Relaxed structures: Sn(100) on SnO(001) (litharge structure)

The metal film is strained to fit the substrate, and the learned potential PET-MAD placed it. DFT then relaxed the substrate's upper half and the film's two nearest planes, with the rest of the film rigid.

The strained film alone (56 Sn atoms), relaxed in r2SCAN+rVV10:
56
Lattice="-11.3785 0 0 -3.7928 -11.3785 0 0 0 30.6045" pbc="T T F"
Sn -8.61 -2.656 15.748
Sn -9.138 -9.216 15.767
Sn -11.315 -1.066 15.793
Sn -6.462 -10.814 15.866
Sn -11.889 -7.546 15.943
Sn -3.224 -5.913 15.897
Sn -5.977 -4.274 15.894
Sn -13.535 -9.976 16.035
Sn -4.841 -8.376 16.015
Sn -10.252 -5.111 16.019
Sn -1.557 -3.512 16.05
Sn -7.553 -6.76 16.072
Sn -4.288 -1.883 16.073
Sn -7.019 -0.232 16.113
Sn -8.263 -9.705 18.611
Sn -7.733 -3.175 18.602
Sn -10.452 -1.567 18.627
Sn -5.551 -11.329 18.688
Sn -12.109 -10.831 18.744
Sn -3.414 -9.214 18.726
Sn -10.93 -8.096 18.71
Sn -6.116 -7.604 18.712
Sn -2.278 -6.459 18.688
Sn -8.836 -5.944 18.714
Sn -4.99 -4.844 18.692
Sn -11.515 -4.351 18.723
Sn -2.872 -2.714 18.736
Sn -5.564 -1.096 18.76
Sn -11.249 -11.335 21.649
Sn -6.237 -10.929 21.649
Sn -13.958 -9.71 21.649
Sn -8.947 -9.303 21.649
Sn -5.289 -8.084 21.649
Sn -11.656 -7.678 21.649
Sn -7.998 -6.459 21.649
Sn -2.986 -6.052 21.649
Sn -10.707 -4.833 21.649
Sn -5.695 -4.427 21.649
Sn -2.038 -3.208 21.649
Sn -8.405 -2.801 21.649
Sn -4.747 -1.582 21.649
Sn -11.114 -1.176 21.649
Sn -5.56 -11.335 24.582
Sn -11.927 -10.929 24.582
Sn -8.269 -9.71 24.582
Sn -3.257 -9.304 24.582
Sn -10.978 -8.084 24.582
Sn -5.966 -7.678 24.582
Sn -2.309 -6.459 24.582
Sn -8.676 -6.053 24.582
Sn -5.018 -4.833 24.582
Sn -11.385 -4.427 24.582
Sn -7.727 -3.208 24.582
Sn -2.715 -2.802 24.582
Sn -10.437 -1.582 24.582
Sn -5.425 -1.176 24.582

The substrate's slab alone (36 O and 36 Sn atoms), relaxed in r2SCAN+rVV10:
72
Lattice="-11.3785 0 0 -3.7928 -11.3785 0 0 0 30.6045" pbc="T T F"
Sn -11.379 -9.482 5.5
Sn -7.586 -9.482 5.5
Sn -3.793 -9.482 5.5
Sn -11.379 -5.69 5.5
Sn -7.586 -5.69 5.5
Sn -3.793 -5.69 5.5
Sn -11.379 -1.897 5.5
Sn -7.586 -1.897 5.5
Sn -3.793 -1.897 5.5
O -13.275 -9.482 6.658
O -9.482 -9.482 6.658
O -5.689 -9.482 6.658
O -11.379 -7.586 6.658
O -7.586 -7.586 6.658
O -3.793 -7.586 6.658
O -9.482 -5.69 6.658
O -5.689 -5.69 6.658
O -1.897 -5.69 6.658
O -11.379 -3.793 6.658
O -7.586 -3.793 6.658
O -3.793 -3.793 6.658
O -9.482 -1.897 6.658
O -5.689 -1.897 6.658
O -1.896 -1.897 6.658
O -7.586 0 6.658
O -3.793 0 6.658
O 0 0 6.658
Sn -13.275 -7.586 7.811
Sn -9.482 -7.586 7.811
Sn -5.689 -7.586 7.811
Sn -9.482 -3.793 7.811
Sn -5.689 -3.793 7.811
Sn -1.896 -3.793 7.811
Sn -9.482 0 7.811
Sn -5.689 0 7.811
Sn -1.896 0 7.811
Sn -11.379 -9.482 10.278
Sn -7.586 -9.482 10.278
Sn -3.793 -9.482 10.278
Sn -11.378 -5.689 10.278
Sn -7.586 -5.689 10.278
Sn -3.793 -5.689 10.278
Sn -11.379 -1.896 10.278
Sn -7.586 -1.896 10.278
Sn -3.793 -1.896 10.278
O -13.275 -9.483 11.431
O -9.482 -9.483 11.431
O -5.689 -9.483 11.431
O -11.379 -7.586 11.431
O -7.586 -7.586 11.431
O -3.793 -7.586 11.431
O -9.482 -5.69 11.431
O -5.689 -5.69 11.431
O -1.897 -5.69 11.431
O -11.379 -3.793 11.431
O -7.586 -3.793 11.431
O -3.793 -3.793 11.431
O -9.482 -1.897 11.431
O -5.689 -1.897 11.431
O -1.897 -1.897 11.431
O -7.586 -0.001 11.431
O -3.793 -0.001 11.431
O 0 -0.001 11.431
Sn -13.275 -7.586 12.588
Sn -9.482 -7.586 12.588
Sn -5.69 -7.586 12.588
Sn -9.482 -3.793 12.588
Sn -5.69 -3.793 12.588
Sn -1.897 -3.793 12.588
Sn -9.482 -0.001 12.588
Sn -5.69 -0.001 12.588
Sn -1.897 -0.001 12.588

The strained film alone (56 Sn atoms), relaxed in r2SCAN+rVV10:
56
Lattice="-11.3785 0 0 -3.7928 -11.3785 0 0 0 30.6045" pbc="T T F"
Sn -6.664 -10.633 15.007
Sn -13.49 -9.977 15.04
Sn -9.373 -9.008 15.007
Sn -4.821 -8.352 15.04
Sn -12.082 -7.382 15.007
Sn -7.53 -6.727 15.04
Sn -3.413 -5.757 15.007
Sn -10.239 -5.101 15.04
Sn -6.122 -4.131 15.007
Sn -1.57 -3.475 15.04
Sn -8.831 -2.506 15.007
Sn -4.279 -1.85 15.04
Sn -11.54 -0.88 15.007
Sn -6.988 -0.225 15.04
Sn -5.447 -11.365 17.708
Sn -12.063 -10.823 17.719
Sn -8.156 -9.74 17.708
Sn -3.394 -9.198 17.719
Sn -10.865 -8.114 17.708
Sn -6.103 -7.572 17.719
Sn -2.196 -6.489 17.708
Sn -8.812 -5.947 17.719
Sn -4.905 -4.863 17.708
Sn -11.521 -4.321 17.719
Sn -7.614 -3.238 17.708
Sn -2.852 -2.696 17.719
Sn -10.323 -1.612 17.708
Sn -5.561 -1.07 17.719
Sn -11.244 -11.311 20.673
Sn -6.233 -10.905 20.673
Sn -13.954 -9.686 20.673
Sn -8.942 -9.28 20.673
Sn -5.284 -8.06 20.673
Sn -11.651 -7.654 20.673
Sn -7.994 -6.435 20.673
Sn -2.982 -6.029 20.673
Sn -10.703 -4.809 20.673
Sn -5.691 -4.403 20.673
Sn -2.033 -3.184 20.673
Sn -8.4 -2.778 20.673
Sn -4.743 -1.558 20.673
Sn -11.109 -1.152 20.673
Sn -5.555 -11.312 23.607
Sn -11.922 -10.905 23.607
Sn -8.264 -9.686 23.607
Sn -3.252 -9.28 23.607
Sn -10.974 -8.061 23.607
Sn -5.962 -7.654 23.607
Sn -2.304 -6.435 23.607
Sn -8.671 -6.029 23.607
Sn -5.013 -4.81 23.607
Sn -11.38 -4.403 23.607
Sn -7.723 -3.184 23.607
Sn -2.711 -2.778 23.607
Sn -10.432 -1.559 23.607
Sn -5.42 -1.152 23.607
